Relaxed structures from a DFT study of these cases:
- H2 adsorbed on a full inhibitor layer of butylphosphonic acid (bound by BuPO3H2 → PC4H10O3* + ½ H2; 5.7 per nm²) on bare Ru(0001)
- the reaction C4H10O3P* + H2 → BuPO3H2 + H* at a full inhibitor layer of butylphosphonic acid (bound by BuPO3H2 → PC4H10O3* + ½ H2; 5.7 per nm²) on bare Ru(0001)

They can include metastable forms and reference structures, such as a clean host or a free molecule. Learned potentials proposed many of the starting structures, and made any amorphous part.

A slab (C36H90O27P9Ru100), relaxed in r2SCAN+rVV10 with the first 50 atoms held:
262
Lattice="13.485 0 0 -6.7425 11.6784 0 0 0 32.5" pbc="T T F"
Ru 0 1.557 6
Ru 2.697 1.557 6
Ru 5.394 1.557 6
Ru 8.091 1.557 6
Ru 10.788 1.557 6
Ru -1.349 3.893 6
Ru 1.348 3.893 6
Ru 4.045 3.893 6
Ru 6.742 3.893 6
Ru 9.439 3.893 6
Ru -2.697 6.229 6
Ru 0 6.229 6
Ru 2.697 6.229 6
Ru 5.394 6.229 6
Ru 8.091 6.229 6
Ru -4.046 8.564 6
Ru -1.349 8.564 6
Ru 1.348 8.564 6
Ru 4.045 8.564 6
Ru 6.742 8.564 6
Ru -5.394 10.9 6
Ru -2.697 10.9 6
Ru 0 10.9 6
Ru 2.697 10.9 6
Ru 5.394 10.9 6
Ru 1.348 0.779 8.126
Ru 4.045 0.779 8.126
Ru 6.742 0.779 8.126
Ru 9.439 0.779 8.126
Ru 12.136 0.779 8.126
Ru 0 3.114 8.126
Ru 2.697 3.114 8.126
Ru 5.394 3.114 8.126
Ru 8.091 3.114 8.126
Ru 10.788 3.114 8.126
Ru -1.349 5.45 8.126
Ru 1.348 5.45 8.126
Ru 4.045 5.45 8.126
Ru 6.742 5.45 8.126
Ru 9.439 5.45 8.126
Ru -2.697 7.786 8.126
Ru 0 7.786 8.126
Ru 2.697 7.786 8.126
Ru 5.394 7.786 8.126
Ru 8.091 7.786 8.126
Ru -4.046 10.121 8.126
Ru -1.349 10.121 8.126
Ru 1.348 10.121 8.126
Ru 4.045 10.121 8.126
Ru 6.742 10.121 8.126
Ru 2.699 1.555 10.25
Ru 5.394 1.555 10.242
Ru 10.786 1.554 10.24
Ru 4.041 3.9 10.248
Ru -1.343 8.564 10.249
Ru 0.006 1.562 10.254
Ru 8.092 1.563 10.251
Ru -1.35 3.887 10.264
Ru 1.343 3.901 10.258
Ru 6.75 3.894 10.259
Ru 9.425 3.892 10.268
Ru -2.703 6.218 10.255
Ru 0.001 6.222 10.261
Ru 2.689 6.235 10.268
Ru 5.397 6.233 10.254
Ru 8.09 6.235 10.263
Ru -4.055 8.567 10.258
Ru 1.353 8.561 10.268
Ru 4.046 8.565 10.265
Ru 6.743 8.572 10.268
Ru -5.392 10.897 10.269
Ru -2.689 10.893 10.26
Ru 0.007 10.888 10.253
Ru 2.706 10.885 10.262
Ru 5.398 10.893 10.265
Ru 1.363 0.791 12.288
Ru 4.058 0.781 12.273
Ru 6.736 0.752 12.255
Ru 9.428 0.756 12.265
Ru 12.13 0.802 12.258
Ru 0.002 3.109 12.308
Ru 2.689 3.108 12.263
Ru 5.382 3.114 12.26
Ru 8.069 3.094 12.328
Ru 10.768 3.097 12.281
Ru -1.36 5.442 12.298
Ru 6.741 5.446 12.294
Ru 1.349 5.462 12.311
Ru 4.048 5.473 12.29
Ru 9.426 5.455 12.297
Ru -2.695 7.772 12.255
Ru 0 7.764 12.278
Ru 2.717 7.808 12.322
Ru 5.4 7.787 12.264
Ru 8.073 7.801 12.315
Ru -4.031 10.13 12.3
Ru -1.317 10.109 12.3
Ru 1.365 10.106 12.292
Ru 4.07 10.102 12.331
Ru 6.758 10.14 12.331
O 9.226 0.62 14.316
O 12.055 0.838 14.288
O -0.164 7.628 14.349
O 6.76 0.64 14.448
O 4.147 0.778 14.405
O 2.646 3.119 14.376
O 10.664 3.097 14.351
O 6.648 5.253 14.416
O 9.456 5.407 14.406
O -2.631 7.876 14.417
O 8.135 7.958 14.433
O -3.868 10.18 14.447
O 7.956 2.868 14.549
H 4.149 3.01 14.548
O 0.103 3.226 14.482
O 5.148 3.223 14.461
O 1.39 5.361 14.459
O 4.116 5.518 14.514
O -1.205 9.985 14.451
O 4.335 10.101 14.495
O 3.02 7.781 14.589
H -3.383 8.498 14.586
O 6.769 10.484 14.584
H 5.829 0.865 14.71
H -0.855 4.441 14.689
O -1.543 5.196 14.707
H 3.437 6.87 14.726
H -5.779 11.519 14.815
O 1.685 0.605 14.929
P 8.097 1.414 14.93
P 1.427 3.891 14.904
P 10.52 4.48 14.946
P -1.217 8.55 14.91
P 5.386 11.138 14.905
P 5.341 4.741 14.963
P -3.656 11.564 15.039
H 5.421 8.64 15.063
O 1.439 9.568 15.497
H 1.239 6.497 15.645
O 5.815 7.88 15.56
H 7.752 5.76 15.665
P 7.386 7.811 15.705
P 2.233 8.379 15.852
H 12.187 1.895 16.388
O 7.675 6.427 16.396
O 1.497 7.092 16.41
H 9.152 3.85 16.649
C 8.283 1.073 16.684
C 1.591 3.817 16.689
C 10.189 4.207 16.694
C 5.38 4.485 16.746
C -1.486 8.294 16.67
H -5.725 9.934 16.712
H -2.047 11.277 16.687
C 5.229 11.473 16.681
H 1.458 11.656 16.716
H -1.4 7.207 16.764
H -2.554 8.507 16.786
C -3.135 11.379 16.76
H 9.334 1.311 16.882
H 1.715 2.756 16.91
H 4.797 3.57 16.902
H 2.544 4.305 16.918
H 3.976 9.543 16.86
H 4.148 11.461 16.854
H 10.787 3.346 17.001
H 6.415 4.222 16.974
C 7.912 8.9 17.022
H 0.119 1.163 17.084
C 12.509 1.155 17.126
H -4.494 8.728 17.087
H -3.506 10.421 17.12
C 3.359 8.723 17.204
H 0.322 5.453 17.327
H -3.57 6.264 17.305
H 5.654 10.655 17.267
H 3.591 1.759 17.438
H -0.448 3.877 17.37
H 3.853 5.835 17.445
H 4.015 7.872 17.367
H 6.344 1.614 17.5
C 0.491 4.402 17.565
H 5.489 6.461 17.583
H -0.606 10.042 17.616
C 7.409 1.736 17.734
H 7.599 2.813 17.746
C 10.297 5.329 17.719
C 4.884 5.562 17.695
C 3.24 0.776 17.774
H 0.271 8.547 17.849
C -0.726 8.969 17.795
H 2.15 0.848 17.856
H -2.139 5.495 17.981
H 6.206 8.836 18.347
H 1.855 9.837 18.29
C 7.278 8.61 18.381
C 12.031 1.528 18.53
C 2.641 9.106 18.5
H 10.949 1.355 18.593
H 7.362 7.543 18.611
H -1.317 2.6 18.691
H 8.442 4.884 18.678
H 2.143 8.223 18.918
C 0.88 4.279 19.036
C 9.496 4.973 18.97
H -2.467 9.131 19.04
C 3.835 0.455 19.142
H 4.927 0.469 19.062
C 7.705 1.172 19.122
C 4.949 5.078 19.138
C -1.458 8.71 19.108
H 3.962 10.652 19.145
H 7.355 0.135 19.164
H 4.335 4.176 19.235
H 1.867 4.741 19.169
H -1.601 7.63 19.214
H -5.579 10.483 19.231
H 8.792 1.122 19.257
H 1.008 3.22 19.288
H 9.8 3.978 19.322
H 5.976 4.77 19.366
H -3.172 11.107 19.41
H -4.473 9.158 19.507
C 7.949 9.419 19.485
C 3.591 9.699 19.53
H 0.319 0.998 19.643
H 4.464 9.048 19.633
H 5.876 11.379 19.556
C 12.733 0.78 19.653
H -0.213 5.993 19.776
H 9.361 6.986 19.754
H -1.099 4.473 19.912
H 3.481 6.476 19.913
H 3.566 2.436 20
C -0.107 4.926 19.994
H 6.021 2.128 20.109
C 9.626 5.984 20.099
C 4.492 6.126 20.141
H 5.153 6.995 20.122
C 3.374 1.39 20.25
C 7.095 1.989 20.251
H 7.549 2.982 20.296
C -0.756 9.253 20.341
H -0.637 10.338 20.287
H 2.301 1.289 20.426
H 0.24 8.818 20.448
H -2.837 6.03 20.479
H 12.344 1.067 20.633
H 2.083 10.568 20.825
H 8.97 5.734 20.936
C 7.346 9.182 20.861
H 6.291 9.465 20.889
C 2.956 9.914 20.895
H 0.217 4.828 21.032
H 7.413 8.127 21.138
H 3.885 1.173 21.191
H 7.245 1.509 21.221
H 4.489 5.734 21.16
H -1.318 9.027 21.251
H 2.624 8.965 21.326
H -5.62 9.762 21.627
H 3.66 10.369 21.594

A slab (C36H92O27P9Ru100), relaxed in r2SCAN+rVV10 with the first 50 atoms held:
264
Lattice="13.485 0 0 -6.7425 11.6784 0 0 0 32.5" pbc="T T F"
Ru 0 1.557 6
Ru 2.697 1.557 6
Ru 5.394 1.557 6
Ru 8.091 1.557 6
Ru 10.788 1.557 6
Ru -1.349 3.893 6
Ru 1.348 3.893 6
Ru 4.045 3.893 6
Ru 6.742 3.893 6
Ru 9.439 3.893 6
Ru -2.697 6.229 6
Ru 0 6.229 6
Ru 2.697 6.229 6
Ru 5.394 6.229 6
Ru 8.091 6.229 6
Ru -4.046 8.564 6
Ru -1.349 8.564 6
Ru 1.348 8.564 6
Ru 4.045 8.564 6
Ru 6.742 8.564 6
Ru -5.394 10.9 6
Ru -2.697 10.9 6
Ru 0 10.9 6
Ru 2.697 10.9 6
Ru 5.394 10.9 6
Ru 1.348 0.779 8.126
Ru 4.045 0.779 8.126
Ru 6.742 0.779 8.126
Ru 9.439 0.779 8.126
Ru 12.136 0.779 8.126
Ru 0 3.114 8.126
Ru 2.697 3.114 8.126
Ru 5.394 3.114 8.126
Ru 8.091 3.114 8.126
Ru 10.788 3.114 8.126
Ru -1.349 5.45 8.126
Ru 1.348 5.45 8.126
Ru 4.045 5.45 8.126
Ru 6.742 5.45 8.126
Ru 9.439 5.45 8.126
Ru -2.697 7.786 8.126
Ru 0 7.786 8.126
Ru 2.697 7.786 8.126
Ru 5.394 7.786 8.126
Ru 8.091 7.786 8.126
Ru -4.046 10.121 8.126
Ru -1.349 10.121 8.126
Ru 1.348 10.121 8.126
Ru 4.045 10.121 8.126
Ru 6.742 10.121 8.126
Ru 5.396 1.558 10.245
Ru 10.787 1.553 10.241
Ru -4.049 8.558 10.248
Ru 4.04 8.567 10.242
Ru 6.762 8.573 10.249
Ru 0.005 1.559 10.256
Ru 2.7 1.552 10.251
Ru 8.09 1.567 10.256
Ru -1.349 3.887 10.265
Ru 1.342 3.897 10.255
Ru 4.041 3.899 10.252
Ru 6.754 3.899 10.271
Ru 9.425 3.892 10.272
Ru -2.702 6.217 10.262
Ru -0.001 6.223 10.261
Ru 2.698 6.235 10.268
Ru 5.399 6.22 10.262
Ru 8.085 6.233 10.261
Ru -1.347 8.564 10.252
Ru 1.35 8.562 10.26
Ru -5.395 10.9 10.267
Ru -2.688 10.893 10.257
Ru 0 10.892 10.253
Ru 2.704 10.892 10.255
Ru 5.397 10.883 10.261
Ru 1.363 0.781 12.296
Ru 4.062 0.781 12.28
Ru 6.732 0.755 12.263
Ru 9.425 0.761 12.267
Ru 12.135 0.79 12.264
Ru 0 3.101 12.305
Ru 2.692 3.106 12.26
Ru 5.384 3.122 12.267
Ru 8.071 3.099 12.34
Ru 10.77 3.094 12.281
Ru -1.357 5.439 12.302
Ru 1.349 5.456 12.304
Ru 4.048 5.463 12.299
Ru 6.752 5.456 12.335
Ru 9.424 5.465 12.314
Ru -2.708 7.769 12.274
Ru 0.01 7.769 12.275
Ru 2.696 7.812 12.306
Ru 5.44 7.777 12.298
Ru 8.098 7.789 12.275
Ru -4.036 10.107 12.279
Ru -1.322 10.107 12.308
Ru 1.36 10.116 12.276
Ru 4.046 10.106 12.308
Ru 6.772 10.114 12.329
H 5.89 7.688 13.974
H 5.079 8.001 13.977
O 9.213 0.642 14.314
O 12.107 0.786 14.304
O 10.663 3.1 14.341
O -0.062 7.703 14.344
O -3.905 10.17 14.338
O 4.097 0.771 14.447
O 2.651 3.106 14.362
O 1.372 5.337 14.437
O 9.484 5.425 14.433
O -2.519 7.788 14.397
O 4.154 10.167 14.415
O 6.753 0.649 14.458
H 4.173 3.011 14.539
O 0.105 3.19 14.473
O 5.163 3.25 14.453
O 4.094 5.525 14.541
O 2.83 7.74 14.536
O -1.212 9.979 14.454
O 7.946 2.883 14.553
O 6.635 5.327 14.571
O 6.66 10.34 14.61
O 1.592 0.598 14.704
H -0.842 4.406 14.679
O -1.512 5.176 14.696
H 3.276 6.846 14.655
H -5.855 11.533 14.729
H 5.829 0.846 14.75
P 8.088 1.431 14.944
P 1.424 3.869 14.886
H -3.372 7.929 14.947
P -1.189 8.541 14.92
P 5.281 11.067 14.888
P 10.54 4.48 14.957
P 5.311 4.756 15.021
P -3.748 11.536 14.96
H 6.714 9.11 15.534
H 1.155 6.464 15.685
O 1.485 9.553 15.795
H 7.492 5.79 15.885
O -4.402 8.129 15.945
P 2.223 8.288 15.92
O 6.583 8.354 16.217
O 1.443 7.016 16.464
H 12.258 1.75 16.591
C 8.288 1.075 16.693
C 1.621 3.824 16.662
H 9.2 3.832 16.676
C 10.252 4.141 16.704
P 7.909 7.712 16.739
C -1.426 8.285 16.686
H -2.465 10.853 16.748
C -3.491 11.236 16.715
C 5.15 11.319 16.668
H 1.514 11.655 16.703
H 4.634 3.477 16.83
H 2.515 4.424 16.85
C 5.276 4.364 16.781
O 7.665 6.168 16.805
H -1.292 7.203 16.79
H 4.223 7.46 16.769
H -2.5 8.455 16.8
H 4.203 9.188 16.759
H 0.191 0.814 16.948
H 9.327 1.355 16.899
H 1.875 2.79 16.9
H 10.828 3.236 16.923
H -4.133 10.383 16.949
H 4.078 11.384 16.876
H 6.289 3.999 16.972
C 3.615 8.324 17.034
C 12.606 0.891 17.17
H 0.119 5.275 17.239
H 5.533 10.433 17.176
H 3.688 1.537 17.486
H 6.324 1.497 17.525
H -0.344 3.604 17.518
H -3.416 6.138 17.515
C 0.495 4.304 17.566
H -0.608 10.073 17.621
C 3.073 0.666 17.744
H 2.034 1.007 17.746
C 7.382 1.662 17.766
H 7.525 2.745 17.827
C 10.445 5.161 17.819
H 3.815 5.621 17.764
C -0.702 8.999 17.818
C 4.859 5.32 17.889
H 5.46 6.228 17.864
H 0.313 8.617 17.908
H -1.977 5.286 18.035
C 8.155 8.255 18.433
H -5.368 9.349 18.366
C 3.305 8.325 18.529
C 12.404 1.102 18.669
H -4.292 8.007 18.673
H 1.793 9.842 18.729
H 3.415 10.47 18.677
H 8.639 4.632 18.827
H 2.583 7.535 18.771
H 11.335 1.249 18.873
H -0.582 2.027 18.973
C 1.025 4.424 18.991
H 1.851 5.141 18.973
H -2.455 9.201 19.045
C 3.432 0.181 19.147
C 7.704 1.041 19.123
C 9.708 4.678 19.07
H 4.224 8.053 19.061
C -1.462 8.745 19.118
C 2.809 9.655 19.083
H 0.723 11.653 19.08
H 4.555 3.635 19.172
C 5.039 4.617 19.231
H -1.638 7.667 19.211
H -2.239 11.631 19.182
H 8.788 1.095 19.285
H 1.462 3.464 19.291
H 10.015 3.646 19.285
H 6.193 8.035 19.291
H -3.823 10.908 19.333
H -6.246 11.433 19.286
H 6.107 4.41 19.369
H 5.634 10.707 19.355
C 7.228 7.788 19.545
C 6.189 11.633 19.523
H 7.277 6.697 19.636
H -0.393 5.858 19.766
H -0.854 4.176 20.041
C -0.006 4.865 20.012
H 5.899 1.68 20.147
H 3.543 2.132 20.106
H 9.672 6.581 20.11
C 3.064 1.162 20.251
H 1.985 1.331 20.277
C 6.982 1.688 20.293
H 3.427 5.545 20.35
C 9.911 5.537 20.311
H -0.57 10.325 20.317
H 7.289 2.73 20.418
C 4.502 5.377 20.433
C -0.756 9.248 20.366
H 4.979 6.352 20.531
H 0.211 8.756 20.488
H 12.87 0.183 20.589
C 2.866 9.698 20.603
H -2.542 5.503 20.661
H 7.491 9.528 20.774
C 7.597 8.443 20.874
H 3.904 9.681 20.95
H 0.419 4.914 21.017
H 2.362 8.835 21.047
H 2.397 10.6 21.002
H 9.27 5.203 21.131
H 8.658 8.261 21.079
H 3.366 0.786 21.23
H 7.194 1.165 21.229
H -1.344 9.055 21.265
H 4.682 4.824 21.358
H 5.699 8.157 21.888
C 6.76 7.95 22.045
H 6.868 6.871 22.178
H 7.058 8.434 22.977

A slab (C36H92O27P9Ru100), relaxed in r2SCAN+rVV10 with the first 50 atoms held:
264
Lattice="13.485 0 0 -6.7425 11.6784 0 0 0 32.5" pbc="T T F"
Ru 0 1.557 6
Ru 2.697 1.557 6
Ru 5.394 1.557 6
Ru 8.091 1.557 6
Ru 10.788 1.557 6
Ru -1.349 3.893 6
Ru 1.348 3.893 6
Ru 4.045 3.893 6
Ru 6.742 3.893 6
Ru 9.439 3.893 6
Ru -2.697 6.229 6
Ru 0 6.229 6
Ru 2.697 6.229 6
Ru 5.394 6.229 6
Ru 8.091 6.229 6
Ru -4.046 8.564 6
Ru -1.349 8.564 6
Ru 1.348 8.564 6
Ru 4.045 8.564 6
Ru 6.742 8.564 6
Ru -5.394 10.9 6
Ru -2.697 10.9 6
Ru 0 10.9 6
Ru 2.697 10.9 6
Ru 5.394 10.9 6
Ru 1.348 0.779 8.126
Ru 4.045 0.779 8.126
Ru 6.742 0.779 8.126
Ru 9.439 0.779 8.126
Ru 12.136 0.779 8.126
Ru 0 3.114 8.126
Ru 2.697 3.114 8.126
Ru 5.394 3.114 8.126
Ru 8.091 3.114 8.126
Ru 10.788 3.114 8.126
Ru -1.349 5.45 8.126
Ru 1.348 5.45 8.126
Ru 4.045 5.45 8.126
Ru 6.742 5.45 8.126
Ru 9.439 5.45 8.126
Ru -2.697 7.786 8.126
Ru 0 7.786 8.126
Ru 2.697 7.786 8.126
Ru 5.394 7.786 8.126
Ru 8.091 7.786 8.126
Ru -4.046 10.121 8.126
Ru -1.349 10.121 8.126
Ru 1.348 10.121 8.126
Ru 4.045 10.121 8.126
Ru 6.742 10.121 8.126
Ru 2.698 1.554 10.249
Ru 5.395 1.554 10.239
Ru 10.787 1.554 10.242
Ru 4.04 3.9 10.246
Ru 0.005 1.561 10.256
Ru 8.092 1.563 10.251
Ru -1.35 3.888 10.266
Ru 1.342 3.901 10.258
Ru 6.751 3.894 10.256
Ru 9.426 3.892 10.27
Ru -2.703 6.219 10.259
Ru 0 6.222 10.262
Ru 2.689 6.235 10.268
Ru 5.396 6.233 10.252
Ru 8.091 6.235 10.261
Ru -4.053 8.566 10.259
Ru -1.344 8.564 10.251
Ru 1.354 8.561 10.268
Ru 4.045 8.565 10.265
Ru 6.743 8.571 10.267
Ru -5.392 10.897 10.269
Ru -2.689 10.893 10.258
Ru 0.006 10.888 10.252
Ru 2.706 10.886 10.262
Ru 5.398 10.894 10.265
Ru 1.363 0.79 12.291
Ru 4.058 0.781 12.27
Ru 6.737 0.752 12.256
Ru 9.427 0.757 12.265
Ru 12.129 0.8 12.262
Ru 0.001 3.109 12.309
Ru 2.69 3.109 12.261
Ru 5.382 3.114 12.254
Ru 8.069 3.095 12.328
Ru 10.769 3.097 12.284
Ru -1.361 5.442 12.3
Ru 6.738 5.447 12.285
Ru 1.349 5.462 12.312
Ru 4.047 5.472 12.29
Ru 9.424 5.455 12.303
Ru -2.694 7.774 12.262
Ru 0.001 7.764 12.28
Ru 2.717 7.806 12.323
Ru 5.399 7.786 12.262
Ru 8.075 7.8 12.311
Ru -4.03 10.129 12.297
Ru -1.315 10.111 12.301
Ru 1.366 10.107 12.29
Ru 4.069 10.1 12.33
Ru 6.758 10.137 12.33
O 9.222 0.623 14.315
O 12.052 0.824 14.295
O 4.141 0.782 14.399
O 2.647 3.117 14.371
O 10.667 3.094 14.358
O 5.158 3.227 14.443
O 6.648 5.271 14.382
O 9.451 5.399 14.436
O -0.15 7.638 14.353
O -2.619 7.896 14.436
O 8.143 7.949 14.422
O -3.866 10.179 14.444
O 6.758 0.65 14.451
H 4.162 3.016 14.539
O 0.103 3.228 14.485
O 1.391 5.361 14.46
O 4.117 5.511 14.524
O -1.19 9.995 14.456
O 4.329 10.088 14.491
O 7.957 2.875 14.551
O 3.018 7.765 14.592
H -3.351 8.549 14.588
O 6.765 10.47 14.582
H 5.828 0.879 14.71
H -0.851 4.442 14.688
O -1.542 5.197 14.712
H 3.437 6.851 14.723
H -5.791 11.503 14.795
O 1.673 0.6 14.896
P 8.097 1.421 14.931
P 1.43 3.89 14.902
P -1.198 8.562 14.92
P 5.38 11.12 14.906
P 10.529 4.472 14.959
P 5.36 4.747 14.95
P -3.665 11.569 15.028
H 5.452 8.58 15.087
O 1.469 9.563 15.542
O 5.845 7.829 15.594
H 8.046 5.785 15.651
H 1.235 6.488 15.651
P 7.42 7.776 15.704
P 2.249 8.358 15.867
H 12.127 1.866 16.391
O 7.756 6.394 16.378
O 1.493 7.079 16.419
C 8.293 1.073 16.683
C 1.605 3.807 16.685
H 9.173 3.852 16.682
C 10.212 4.202 16.711
C 5.437 4.455 16.726
C -1.438 8.315 16.688
H -5.716 9.91 16.696
H -2.056 11.312 16.667
C -3.145 11.387 16.748
C 5.231 11.44 16.688
H 1.471 11.656 16.707
H -1.309 7.233 16.798
H -2.512 8.487 16.819
H 9.346 1.31 16.873
H 1.731 2.742 16.893
H 4.867 3.529 16.867
H 6.481 4.196 16.914
H 2.56 4.292 16.913
H 4.073 9.426 16.86
H 4.154 11.388 16.882
H 10.807 3.337 17.012
C 7.941 8.88 17.01
C 12.478 1.138 17.127
H 0.086 1.177 17.071
H -4.463 8.725 17.067
H -3.49 10.416 17.101
C 3.405 8.648 17.207
H -3.499 6.27 17.316
H 5.698 10.635 17.259
H -0.43 3.855 17.373
H 0.344 5.432 17.366
H 4.006 7.757 17.366
H 6.361 1.603 17.525
H 3.546 1.757 17.455
H 3.925 5.78 17.496
C 0.51 4.375 17.578
H -0.652 10.115 17.619
C 10.347 5.327 17.732
C 4.955 5.487 17.728
H 5.566 6.387 17.666
C 3.219 0.763 17.78
C 7.429 1.722 17.751
H 7.618 2.799 17.783
H 0.336 8.69 17.817
C -0.691 9.035 17.796
H 2.129 0.811 17.879
H -2.085 5.472 17.988
H 6.245 8.789 18.348
H 2.041 9.909 18.312
C 7.321 8.589 18.376
C 12.005 1.507 18.534
C 2.727 9.078 18.509
H 10.932 1.293 18.615
H 7.433 7.526 18.616
H -1.383 2.587 18.676
H 8.486 4.93 18.702
H 2.119 8.255 18.903
H 4.934 0.498 19.038
C 0.903 4.21 19.043
C 9.544 4.997 18.987
H 7.4 0.088 19.143
C 3.845 0.432 19.133
C 7.74 1.129 19.123
C 5.011 4.918 19.141
C -1.36 8.723 19.131
H -2.407 9.044 19.091
H 4.313 10.351 19.144
H 8.829 1.086 19.244
H 4.374 4.027 19.182
H 1.883 4.682 19.192
H -1.4 7.635 19.25
H -5.565 10.483 19.197
H 1.049 3.145 19.257
H 9.827 3.998 19.346
H 6.029 4.569 19.347
H -3.109 11.064 19.372
H -4.436 9.183 19.491
C 7.981 9.424 19.467
H 0.329 1.054 19.623
C 3.742 9.515 19.555
H 5.92 11.404 19.601
C 12.75 0.81 19.662
H 4.456 8.705 19.722
H -4.026 7.019 19.753
H -1.083 4.356 19.915
H -0.197 5.881 19.866
C -0.092 4.804 20.026
H 3.592 6.322 19.995
H 3.498 2.371 20.059
C 9.706 6.015 20.105
H 6.062 2.036 20.167
C 4.583 5.912 20.209
C 3.361 1.309 20.277
C 7.14 1.909 20.283
H 7.58 2.907 20.345
H 5.283 6.75 20.26
C -0.679 9.347 20.339
H -0.691 10.437 20.285
H 0.364 9.035 20.408
H 2.298 1.15 20.468
H -2.751 6.043 20.473
H 12.374 1.116 20.641
H 2.398 10.737 20.743
C 7.383 9.198 20.847
H 6.322 9.457 20.867
C 3.122 9.93 20.881
H 9.055 5.788 20.952
H 0.226 4.651 21.059
H 7.473 8.149 21.143
H 3.899 1.087 21.201
H 7.317 1.407 21.237
H 4.546 5.451 21.199
H -1.176 9.059 21.269
H 2.6 9.095 21.353
H -5.599 9.803 21.604
H 3.884 10.283 21.581
H 1.086 6.979 22.112
H 1.696 6.893 22.526
